Relaxed crystal structures

AgAl2Te3Br (Cm), relaxed in r2SCAN+rVV10:
{"group": "Cm", "cell": {"a": 13.932, "b": 4.197, "c": 7.783, "beta": 99.94}, "sites": [["Ag", "2a", 0, 0, 0], ["Al", "2a", 0.2429, 0, 0.7246], ["Al", "2a", 0.488, 0, 0.4765], ["Te", "2a", 0.4322, 0, 0.7794], ["Te", "2a", 0.6817, 0, 0.5246], ["Te", "2a", 0.9213, 0, 0.294], ["Br", "2a", 0.2003, 0, 1.0004]]}

TlAgTe2 (I-42d), relaxed in r2SCAN+rVV10:
{"group": "I-42d", "cell": {"a": 6.504, "c": 13.066}, "sites": [["Ag", "4a", 0, 0, 0], ["Tl", "4b", 0, 0, 0.5], ["Te", "8d", 0.2344, 0.25, 0.125]]}

KAgIn2Te4 (I-4), relaxed in r2SCAN+rVV10:
{"group": "I-4", "cell": {"a": 7.569, "c": 9.852}, "sites": [["Ag", "2a", 0, 0, 0], ["In", "2b", 0, 0, 0.5], ["K", "2c", 0, 0.5, 0.25], ["In", "2d", 0, 0.5, 0.75], ["Te", "8g", 0.2847, 0.2197, 0.0983]]}

NaAgIn2Te4 (I-4), relaxed in r2SCAN+rVV10:
{"group": "I-4", "cell": {"a": 6.717, "c": 12.573}, "sites": [["Ag", "2a", 0, 0, 0], ["In", "2b", 0, 0, 0.5], ["Na", "2c", 0, 0.5, 0.25], ["In", "2d", 0, 0.5, 0.75], ["Te", "8g", 0.262, 0.2381, 0.1194]]}

Na2AgTaTe4 (P-42m), relaxed in r2SCAN+rVV10:
{"group": "P-42m", "cell": {"a": 7.523, "c": 6.251}, "sites": [["Ta", "1a", 0, 0, 0], ["Ag", "1c", 0, 0, 0.5], ["Na", "2e", 0.5, 0, 0], ["Te", "4n", 0.2074, 0.2074, 0.2338]]}

NaAg2TaTe4 (P-42m), relaxed in r2SCAN+rVV10:
{"group": "P-42m", "cell": {"a": 6.309, "c": 7.556}, "sites": [["Ta", "1a", 0, 0, 0], ["Na", "1c", 0, 0, 0.5], ["Ag", "2e", 0.5, 0, 0], ["Te", "4n", 0.2395, 0.2395, 0.2118]]}

NaAg2TaTe4 (P-42m), relaxed in r2SCAN:
{"group": "P-42m", "cell": {"a": 6.396, "c": 7.691}, "sites": [["Ta", "1a", 0, 0, 0], ["Na", "1c", 0, 0, 0.5], ["Ag", "2e", 0.5, 0, 0], ["Te", "4n", 0.2361, 0.2361, 0.2073]]}

KAgBa3Te3 (P4/mmm), relaxed in r2SCAN+rVV10:
{"group": "P4/mmm", "cell": {"a": 4.936, "c": 13.941}, "sites": [["K", "1a", 0, 0, 0], ["Ag", "1c", 0.5, 0.5, 0], ["Te", "2g", 0, 0, 0.2485], ["Ba", "2h", 0.5, 0.5, 0.25], ["Ba", "1b", 0, 0, 0.5], ["Te", "1d", 0.5, 0.5, 0.5]]}

Ba4AgBiTe2 (I4/mmm), relaxed in r2SCAN+rVV10:
{"group": "I4/mmm", "cell": {"a": 7.022, "c": 14.082}, "sites": [["Ag", "2a", 0, 0, 0], ["Bi", "2b", 0, 0, 0.5], ["Te", "4d", 0, 0.5, 0.25], ["Ba", "4c", 0, 0.5, 0], ["Ba", "4e", 0, 0, 0.2572]]}

Ba4AgAsTe2 (I4/mmm), relaxed in r2SCAN:
{"group": "I4/mmm", "cell": {"a": 6.933, "c": 14.06}, "sites": [["Ag", "2a", 0, 0, 0], ["As", "2b", 0, 0, 0.5], ["Te", "4d", 0, 0.5, 0.25], ["Ba", "4c", 0, 0.5, 0], ["Ba", "4e", 0, 0, 0.2732]]}

NaAgIn2Te4 (I-42m), relaxed in r2SCAN+rVV10:
{"group": "I-42m", "cell": {"a": 6.378, "c": 13.871}, "sites": [["Ag", "2a", 0, 0, 0], ["Na", "2b", 0, 0, 0.5], ["In", "4d", 0, 0.5, 0.25], ["Te", "8i", 0.2387, 0.2387, 0.129]]}

AgIn2Te3I (Cm), relaxed in r2SCAN+rVV10:
{"group": "Cm", "cell": {"a": 14.685, "b": 4.437, "c": 7.888, "beta": 100.15}, "sites": [["Ag", "2a", 0, 0, 0], ["In", "2a", 0.2522, 0, 0.7114], ["In", "2a", 0.4949, 0, 0.4731], ["Te", "2a", 0.4437, 0, 0.7982], ["Te", "2a", 0.6902, 0, 0.4976], ["Te", "2a", 0.9194, 0, 0.2853], ["I", "2a", 0.1975, 0, 0.0302]]}
